Relaxed point defects in Sc3Hf11C13 (R3m)

Each is one defect in a periodic cell, named by the atoms that it adds and removes. Nearby atoms may have rearranged, and its site needn't be the most stable one. Unless it was free, the lattice is the bulk crystal's, which may come from another functional.

O in place of one C atom (C90Hf77OSc21, net moment 4.1 μB), relaxed in r2SCAN:
189
Lattice="8.2264 2.8497 0 1.6453 8.5491 0 1.6453 0.9499 37.7577" pbc="T T T"
Sc 1.656 0.95 1.621
Sc 3.283 3.809 1.621
Sc 6.582 3.787 1.646
Sc 4.935 6.649 1.641
Sc 8.22 6.639 1.621
Sc 1.632 6.653 1.646
Sc 6.59 9.507 1.645
C 3.327 1.901 2.674
C 4.965 4.721 2.674
C 8.208 4.716 2.673
C 1.624 4.781 2.674
C 3.25 7.588 2.674
C 6.59 7.64 2.674
O 8.226 10.449 2.68
Sc 1.644 2.849 4.16
Sc 4.907 2.866 4.188
Sc 3.284 5.704 4.157
Sc 6.579 5.692 4.157
Sc 8.225 8.516 4.188
Sc 4.942 8.552 4.157
Sc 9.899 11.414 4.187
C 1.642 0.949 5.526
C 3.291 3.797 5.526
C 6.58 3.791 5.517
C 4.935 6.649 5.533
C 1.637 6.653 5.517
C 8.227 6.652 5.526
C 6.588 9.503 5.517
Hf 3.288 1.9 6.81
Hf 1.645 4.747 6.81
Hf 4.934 4.751 6.81
Hf 8.227 4.751 6.81
Hf 3.292 7.599 6.81
Hf 6.58 7.597 6.81
Hf 8.226 10.449 6.806
C 1.645 2.85 8.185
C 4.936 2.851 8.187
C 3.289 5.699 8.185
C 6.581 5.698 8.185
C 8.225 8.549 8.187
C 4.936 8.55 8.185
C 9.872 11.398 8.187
Hf 1.644 0.95 9.51
Hf 3.29 3.799 9.51
Hf 6.58 3.8 9.509
Hf 4.935 6.649 9.512
Hf 8.226 6.649 9.51
Hf 6.58 9.499 9.509
Hf 9.871 9.499 9.509
C 3.29 1.9 10.855
C 1.645 4.749 10.855
C 4.936 4.75 10.854
C 8.226 4.75 10.855
C 3.29 7.598 10.854
C 6.58 7.599 10.854
C 8.226 10.449 10.855
Hf 1.645 2.85 12.195
Hf 4.935 2.849 12.196
Hf 3.29 5.699 12.195
Hf 6.581 5.699 12.195
Hf 4.936 8.549 12.195
Hf 8.226 8.549 12.196
Hf 9.871 11.399 12.196
C 1.645 0.95 13.529
C 3.29 3.799 13.529
C 6.581 3.8 13.529
C 4.936 6.649 13.529
C 8.226 6.649 13.529
C 6.581 9.499 13.529
C 9.872 9.499 13.529
Hf 3.29 1.9 14.874
Hf 1.645 4.75 14.874
Hf 4.936 4.749 14.874
Hf 8.226 4.749 14.874
Hf 3.29 7.599 14.874
Hf 6.581 7.599 14.874
Hf 8.226 10.449 14.874
C 1.645 2.85 16.207
C 4.936 2.85 16.207
C 3.29 5.699 16.207
C 6.581 5.699 16.207
C 4.936 8.549 16.207
C 8.226 8.549 16.207
C 9.872 11.399 16.207
Hf 1.645 0.95 17.551
Hf 3.29 3.8 17.551
Hf 6.581 3.8 17.551
Hf 4.936 6.649 17.551
Hf 8.226 6.649 17.551
Hf 6.581 9.499 17.551
Hf 9.872 9.499 17.551
C 3.291 1.9 18.885
C 1.645 4.75 18.885
C 4.936 4.749 18.885
C 8.226 4.749 18.885
C 3.291 7.599 18.885
C 6.581 7.599 18.885
C 8.226 10.449 18.885
Hf 1.645 2.85 20.227
Hf 4.936 2.85 20.227
Hf 3.291 5.699 20.227
Hf 6.581 5.699 20.227
Hf 4.936 8.549 20.227
Hf 8.226 8.549 20.227
Hf 9.872 11.399 20.227
C 1.645 0.95 21.563
C 3.291 3.8 21.564
C 6.581 3.8 21.564
C 4.936 6.649 21.563
C 8.227 6.649 21.563
C 6.581 9.499 21.564
C 9.872 9.499 21.564
Hf 3.291 1.9 22.904
Hf 4.936 4.749 22.904
Hf 8.226 4.75 22.904
Hf 3.291 7.599 22.904
Hf 6.581 7.599 22.904
Hf 9.872 7.599 22.904
Hf 8.226 10.449 22.904
C 1.645 2.85 24.241
C 4.936 2.85 24.241
C 3.291 5.699 24.241
C 6.581 5.699 24.241
C 4.936 8.549 24.241
C 8.227 8.549 24.241
C 9.872 11.399 24.241
Hf 1.645 0.95 25.579
Hf 3.291 3.8 25.579
Hf 6.581 3.8 25.579
Hf 4.936 6.649 25.579
Hf 8.227 6.649 25.579
Hf 6.581 9.499 25.579
Hf 9.872 9.499 25.579
C 3.291 1.9 26.918
C 4.936 4.75 26.918
C 8.227 4.75 26.918
C 3.291 7.599 26.918
C 6.581 7.599 26.918
C 9.872 7.599 26.918
C 8.227 10.449 26.918
Hf 1.646 2.85 28.251
Hf 4.936 2.85 28.251
Hf 3.291 5.699 28.251
Hf 6.581 5.7 28.251
Hf 4.936 8.549 28.251
Hf 8.227 8.549 28.251
Hf 9.872 11.399 28.251
C 1.646 0.95 29.597
C 3.291 3.8 29.597
C 6.582 3.8 29.597
C 4.936 6.649 29.597
C 8.227 6.649 29.597
C 6.582 9.499 29.597
C 9.872 9.499 29.597
Hf 3.291 1.9 30.917
Hf 4.936 4.75 30.917
Hf 8.227 4.75 30.916
Hf 3.291 7.599 30.916
Hf 6.582 7.599 30.916
Hf 9.872 7.599 30.917
Hf 8.227 10.449 30.916
C 4.936 2.85 32.283
C 3.291 5.699 32.284
C 6.582 5.7 32.283
C 9.873 5.7 32.283
C 4.937 8.549 32.282
C 8.227 8.549 32.283
C 9.872 11.399 32.284
Hf 1.647 0.95 33.576
Hf 3.292 3.8 33.577
Hf 6.582 3.8 33.576
Hf 4.937 6.65 33.577
Hf 8.227 6.65 33.577
Hf 6.582 9.499 33.576
Hf 9.873 9.499 33.576
C 3.292 1.899 34.991
C 4.938 4.751 34.991
C 8.228 4.752 34.987
C 3.293 7.598 34.987
C 6.582 7.599 34.986
C 9.871 7.6 34.991
C 8.225 10.449 34.987
Sc 6.587 5.702 36.149
Sc 4.937 8.545 36.149
Sc 8.223 8.552 36.149
Sc 9.873 11.399 36.14
Sc 4.937 2.851 36.151
Sc 3.291 5.699 36.151
Sc 9.874 5.7 36.15
